Orthorhombic Ti6Ag3Au5 from first principles

This crystal was built from Ti3Au4 (I4/mmm; itself a constructed crystal) by replacing 37.5% of the Au by Ag in an ordered pattern.

The DFT code relaxed the cell in PBEsol, with the DFT code's soft PAW datasets, plane waves to 420 eV, Gaussian smearing of 0.1 eV. A copy was also relaxed with the machine-learned potential MACE-MPA-0.

Computing times, on virtual CPUs of a shared AMD EPYC server
Method | k-points | One run
PBEsol | 7×7×7 | 3.8 min on 2 CPUs
r2SCAN | 7×7×7 | 3.5 min on 6 CPUs
MACE-MPA-0 | n/a | under 1 s on 1 CPU
One run is the wall time to compute the 14-atom cell from scratch, at fixed geometry with those k-points, plus any analysis of its bands, orbitals and charges, which differs between methods.

The density of states is a broadened average over interpolated bands, and can be 20% or more from the value at the Fermi level itself. The spins were started parallel, and another order may lie lower.

The crystal is orthorhombic (Amm2). Its primitive cell in POSCAR format:
Ti6Ag3Au5
1.0
-3.3322 3.3322 0
-3.3321 -3.3321 0
1.6661 1.6661 10.3516
Ti Ag Au
6 3 5
Direct
0 0.0006 0.0012
0.5 0.5007 0.0014
0 0.2884 0.5767
0.5 0.7903 0.5806
0.5 0.212 0.4241
0 0.7121 0.4242
0 0.1426 0.2851
0.5 0.6428 0.2857
0 0.4293 0.8586
0.5 0.3558 0.7116
0 0.8558 0.7116
0.5 0.9326 0.8652
0.5 0.0699 0.1398
0 0.5672 0.1344

Property | PBEsol | MACE-MPA-0
Formation energy (eV/atom) | −0.325 | −0.261
Spin moment per atom (μB) | 0.04 | n/a
Volume per atom (Å³) | 16.42 | 17.15
Bulk modulus (GPa) | n/a | 136
Density of states within 0.4 eV of E_F (states/eV per atom) | 0.65 | n/a

It has no band gap in PBEsol, and the states at the Fermi level are mainly Ti d. The hybrid HSE06 in a DFT program has no result, as its electronic state failed the program's own checks. The force field EAM has no result, as it relaxes the crystal to another structure.

At 0 K, MACE-MPA-0 finds no imaginary vibration in a supercell of 56 atoms. Its PBEsol energy of mixing from Ti3Au4 and Ti3Ag4 in the I4/mmm structure is −8 meV/atom.